Relaxed structures: Fm-3m Co(100) on P21/c ZnAs2(100)

10 cells of Co(100) on 1 of ZnAs2(100), with [021] along [010]; the film is strained by +1.9% and −2.3% in the plane and +0.2% along its normal. The learned potential PET-MAD placed the film on the substrate, for up to three pairs of terminations. DFT then relaxed up to 6 Å on each side of the interface, with the rest of the substrate held and the rest of the film rigid, and the same atoms of each slab alone.

The strained slab of Fm-3m Co(100) alone (Co70), relaxed in r2SCAN+rVV10:
70
Lattice="7.6511 0 0 0 7.9776 0 0 0 24" pbc="T T F"
Co 6.797 0.737 6.748
Co 1.441 1.535 6.748
Co 3.736 2.332 6.748
Co 6.032 3.13 6.748
Co 0.676 3.928 6.748
Co 2.971 4.726 6.748
Co 5.266 5.524 6.748
Co 7.562 6.321 6.748
Co 2.206 7.119 6.748
Co 4.501 7.917 6.748
Co 2.971 0.737 8.463
Co 5.266 1.535 8.463
Co 7.562 2.332 8.463
Co 2.206 3.13 8.463
Co 4.501 3.928 8.463
Co 6.797 4.726 8.463
Co 1.441 5.524 8.463
Co 3.736 6.321 8.463
Co 6.032 7.119 8.463
Co 0.676 7.917 8.463
Co 6.797 0.737 10.233
Co 1.441 1.535 10.233
Co 3.736 2.332 10.233
Co 6.032 3.13 10.233
Co 0.676 3.928 10.233
Co 2.971 4.726 10.233
Co 5.266 5.524 10.233
Co 7.562 6.321 10.233
Co 2.206 7.119 10.233
Co 4.501 7.917 10.233
Co 2.971 0.737 12
Co 5.266 1.535 12
Co 7.562 2.332 12
Co 2.206 3.13 12
Co 4.501 3.928 12
Co 6.797 4.726 12
Co 1.441 5.524 12
Co 3.736 6.321 12
Co 6.032 7.119 12
Co 0.676 7.917 12
Co 6.797 0.737 13.755
Co 1.441 1.535 13.755
Co 3.736 2.332 13.755
Co 6.032 3.13 13.755
Co 0.676 3.928 13.755
Co 2.971 4.726 13.755
Co 5.266 5.524 13.755
Co 7.562 6.321 13.755
Co 2.206 7.119 13.755
Co 4.501 7.917 13.755
Co 2.971 0.737 15.511
Co 5.266 1.535 15.511
Co 7.562 2.332 15.511
Co 2.206 3.13 15.511
Co 4.501 3.928 15.511
Co 6.797 4.726 15.511
Co 1.441 5.524 15.511
Co 3.736 6.321 15.511
Co 6.032 7.119 15.511
Co 0.676 7.917 15.511
Co 6.797 0.737 17.266
Co 1.441 1.535 17.266
Co 3.736 2.332 17.266
Co 6.032 3.13 17.266
Co 0.676 3.928 17.266
Co 2.971 4.726 17.266
Co 5.266 5.524 17.266
Co 7.562 6.321 17.266
Co 2.206 7.119 17.266
Co 4.501 7.917 17.266
